Relaxed structures: Pd(001) on YVO4(100) (zircon structure)

The metal film is strained to fit the substrate, and the learned potential PET-MAD placed it. DFT then relaxed the substrate's upper half and the film's two nearest planes, with the rest of the film rigid.

The substrate's slab alone (48 O, 12 V and 12 Y atoms), relaxed in r2SCAN+rVV10:
72
Lattice="6.2718 0 0 0 14.2093 0 0 0 28.5247" pbc="T T F"
O 4.305 0.005 5.5
O 3.535 3.553 5.5
O 4.305 7.109 5.5
O 3.535 10.658 5.5
O 2.007 1.301 6.636
O 5.835 2.253 6.631
O 5.833 4.854 6.629
O 2.008 5.805 6.63
O 2.007 8.405 6.636
O 5.835 9.358 6.631
O 5.833 11.959 6.629
O 2.008 12.909 6.63
V 3.151 0.001 6.69
V 4.69 3.554 6.689
V 3.151 7.105 6.69
V 4.69 10.659 6.689
Y 6.233 0.001 6.82
Y 1.607 3.552 6.821
Y 6.233 7.105 6.82
Y 1.607 10.657 6.821
O 3.634 3.553 8.068
O 4.208 7.101 8.069
O 3.634 10.658 8.068
O 4.208 14.206 8.069
O 0.472 -0.001 9.008
O 1.096 3.552 9.008
O 0.472 7.104 9.008
O 1.096 10.657 9.008
V 1.568 0 10.316
Y 4.704 0 10.316
O 2.658 1.311 10.316
O 5.182 2.241 10.316
V 0 3.552 10.316
Y 3.136 3.552 10.316
O 5.182 4.863 10.316
O 2.658 5.794 10.316
V 1.568 7.105 10.316
Y 4.704 7.105 10.316
O 2.658 8.416 10.316
O 5.182 9.346 10.316
V 0 10.657 10.316
Y 3.136 10.657 10.316
O 5.182 11.968 10.316
O 2.658 12.898 10.316
O 0.469 0 11.624
O 1.098 3.552 11.625
O 0.469 7.105 11.624
O 1.098 10.656 11.625
O 3.635 3.554 12.564
O 4.204 7.101 12.563
O 3.635 10.658 12.564
O 4.204 14.205 12.563
Y 6.231 -0.001 13.813
Y 1.605 3.552 13.813
Y 6.231 7.104 13.813
Y 1.605 10.656 13.813
V 3.149 -0.001 13.942
V 4.688 3.553 13.945
V 3.149 7.104 13.942
V 4.688 10.657 13.945
O 2.005 1.3 13.994
O 5.831 2.252 14.004
O 5.83 4.854 14.004
O 2.005 5.805 14
O 2.005 8.405 13.994
O 5.831 9.357 14.004
O 5.83 11.958 14.004
O 2.005 12.91 14
O 4.303 0.002 15.132
O 3.529 3.551 15.131
O 4.303 7.107 15.132
O 3.529 10.655 15.131

The strained film alone (48 Pd atoms), relaxed in r2SCAN+rVV10:
48
Lattice="6.2718 0 0 0 14.2093 0 0 0 28.5247" pbc="T T F"
Pd 4.698 0.826 17.388
Pd 1.039 2.01 17.388
Pd 3.653 3.194 17.388
Pd 6.266 4.378 17.388
Pd 2.607 5.562 17.388
Pd 5.221 6.746 17.388
Pd 1.562 7.931 17.388
Pd 4.175 9.115 17.388
Pd 0.517 10.299 17.388
Pd 3.13 11.483 17.388
Pd 5.743 12.667 17.388
Pd 2.085 13.851 17.388
Pd 0.256 0.234 19.334
Pd 2.869 1.418 19.334
Pd 5.482 2.602 19.334
Pd 1.824 3.786 19.334
Pd 4.437 4.971 19.334
Pd 0.778 6.155 19.334
Pd 3.392 7.339 19.334
Pd 6.005 8.523 19.334
Pd 2.346 9.707 19.334
Pd 4.96 10.891 19.334
Pd 1.301 12.075 19.334
Pd 3.914 13.259 19.334
Pd 4.699 0.827 21.291
Pd 1.041 2.011 21.291
Pd 3.654 3.195 21.291
Pd 6.267 4.379 21.291
Pd 2.609 5.563 21.291
Pd 5.222 6.747 21.291
Pd 1.564 7.932 21.291
Pd 4.177 9.116 21.291
Pd 0.518 10.3 21.291
Pd 3.131 11.484 21.291
Pd 5.745 12.668 21.291
Pd 2.086 13.852 21.291
Pd 0.257 0.235 23.237
Pd 2.87 1.419 23.237
Pd 5.484 2.603 23.237
Pd 1.825 3.787 23.237
Pd 4.438 4.971 23.237
Pd 0.78 6.155 23.237
Pd 3.393 7.339 23.237
Pd 6.006 8.524 23.237
Pd 2.348 9.708 23.237
Pd 4.961 10.892 23.237
Pd 1.302 12.076 23.237
Pd 3.916 13.26 23.237
